Relaxed structures: SrMg5P4

Shear strain was applied to SrMg5P4 between [11-20] and [0001]. The strain is the decrease of the right angle between them, in hundredths of a radian. Indices refer to the conventional cell of the ordered crystal (P-3m1). Only the atoms relaxed in the strained cells.

SrMg5P4 (P-3m1), relaxed in HSE06 (VASP):
{"group": "P-3m1", "cell": {"a": 4.215, "c": 13.75}, "sites": [["Mg", "1b", 0, 0, 0.5], ["Mg", "2d", "1/3", "2/3", 0.1977], ["Mg", "2d", "1/3", "2/3", 0.6655], ["P", "2d", "1/3", "2/3", 0.3902], ["P", "2d", "1/3", "2/3", 0.8585], ["Sr", "1a", 0, 0, 0]]}

SrMg5P4 (P-3m1), +0.75% shear strain between [11-20] and [0001], relaxed in HSE06 (VASP):
{"group": "P-1", "cell": {"a": 4.215, "b": 4.215, "c": 13.75, "alpha": 90.21, "beta": 90.21, "gamma": 120.0}, "sites": [["Mg", "1b", 0, 0, 0.5], ["Mg", "2i", 0.3315, 0.6649, 0.6656], ["Mg", "2i", 0.3347, 0.6679, 0.1977], ["P", "2i", 0.3327, 0.6661, 0.8585], ["P", "2i", 0.3364, 0.6697, 0.3902], ["Sr", "1a", 0, 0, 0]]}

SrMg5P4 (P-3m1), +0.75% shear strain between [11-20] and [0001], relaxed in PBEsol (VASP):
{"group": "P-1", "cell": {"a": 4.209, "b": 4.209, "c": 13.653, "alpha": 90.21, "beta": 90.21, "gamma": 120.0}, "sites": [["Mg", "1b", 0, 0, 0.5], ["Mg", "2i", 0.3318, 0.6652, 0.6658], ["Mg", "2i", 0.3346, 0.6678, 0.1969], ["P", "2i", 0.3328, 0.6662, 0.8603], ["P", "2i", 0.3361, 0.6693, 0.3912], ["Sr", "1a", 0, 0, 0]]}

SrMg5P4 (P-3m1), +0.75% shear strain between [11-20] and [0001], relaxed in r2SCAN (VASP):
{"group": "P-1", "cell": {"a": 4.216, "b": 4.216, "c": 13.785, "alpha": 90.21, "beta": 90.21, "gamma": 120.0}, "sites": [["Mg", "1b", 0, 0, 0.5], ["Mg", "2i", 0.3315, 0.6648, 0.6659], ["Mg", "2i", 0.3346, 0.6679, 0.1977], ["P", "2i", 0.3327, 0.6661, 0.8581], ["P", "2i", 0.3365, 0.6697, 0.3895], ["Sr", "1a", 0, 0, 0]]}

SrMg5P4 (P-3m1), +1.5% shear strain between [11-20] and [0001], relaxed in HSE06 (VASP):
{"group": "P-1", "cell": {"a": 4.215, "b": 4.215, "c": 13.75, "alpha": 90.43, "beta": 90.43, "gamma": 120.0}, "sites": [["Mg", "1b", 0, 0, 0.5], ["Mg", "2i", 0.3297, 0.6632, 0.6656], ["Mg", "2i", 0.336, 0.6691, 0.1977], ["P", "2i", 0.3321, 0.6657, 0.8585], ["P", "2i", 0.3396, 0.6727, 0.3901], ["Sr", "1a", 0, 0, 0]]}

SrMg5P4 (P-3m1), +1.5% shear strain between [11-20] and [0001], relaxed in PBEsol (VASP):
{"group": "P-1", "cell": {"a": 4.209, "b": 4.209, "c": 13.653, "alpha": 90.43, "beta": 90.43, "gamma": 120.0}, "sites": [["Mg", "1b", 0, 0, 0.5], ["Mg", "2i", 0.3303, 0.6638, 0.6659], ["Mg", "2i", 0.3358, 0.6689, 0.1969], ["P", "2i", 0.3323, 0.6658, 0.8603], ["P", "2i", 0.3388, 0.6719, 0.3911], ["Sr", "1a", 0, 0, 0]]}

SrMg5P4 (P-3m1), +1.5% shear strain between [11-20] and [0001], relaxed in r2SCAN (VASP):
{"group": "P-1", "cell": {"a": 4.216, "b": 4.216, "c": 13.785, "alpha": 90.43, "beta": 90.43, "gamma": 120.0}, "sites": [["Mg", "1b", 0, 0, 0.5], ["Mg", "2i", 0.3295, 0.6631, 0.6659], ["Mg", "2i", 0.336, 0.6691, 0.1977], ["P", "2i", 0.3321, 0.6656, 0.8581], ["P", "2i", 0.3396, 0.6728, 0.3895], ["Sr", "1a", 0, 0, 0]]}

SrMg5P4 (P-3m1), +2.25% shear strain between [11-20] and [0001], relaxed in HSE06 (VASP):
{"group": "P-1", "cell": {"a": 4.215, "b": 4.215, "c": 13.751, "alpha": 90.64, "beta": 90.64, "gamma": 120.0}, "sites": [["Mg", "1b", 0, 0, 0.5], ["Mg", "2i", 0.3278, 0.6616, 0.6656], ["Mg", "2i", 0.3375, 0.6702, 0.1977], ["P", "2i", 0.3314, 0.6652, 0.8585], ["P", "2i", 0.3428, 0.6756, 0.3901], ["Sr", "1a", 0, 0, 0]]}

SrMg5P4 (P-3m1), +2.25% shear strain between [11-20] and [0001], relaxed in PBEsol (VASP):
{"group": "P-1", "cell": {"a": 4.209, "b": 4.209, "c": 13.653, "alpha": 90.64, "beta": 90.64, "gamma": 120.0}, "sites": [["Mg", "1b", 0, 0, 0.5], ["Mg", "2i", 0.3287, 0.6624, 0.6659], ["Mg", "2i", 0.3371, 0.67, 0.1969], ["P", "2i", 0.3316, 0.6654, 0.8603], ["P", "2i", 0.3416, 0.6746, 0.391], ["Sr", "1a", 0, 0, 0]]}

SrMg5P4 (P-3m1), +2.25% shear strain between [11-20] and [0001], relaxed in r2SCAN (VASP):
{"group": "P-1", "cell": {"a": 4.216, "b": 4.216, "c": 13.786, "alpha": 90.64, "beta": 90.64, "gamma": 120.0}, "sites": [["Mg", "1b", 0, 0, 0.5], ["Mg", "2i", 0.3276, 0.6614, 0.6659], ["Mg", "2i", 0.3374, 0.6702, 0.1977], ["P", "2i", 0.3314, 0.6652, 0.8582], ["P", "2i", 0.3428, 0.6757, 0.3894], ["Sr", "1a", 0, 0, 0]]}
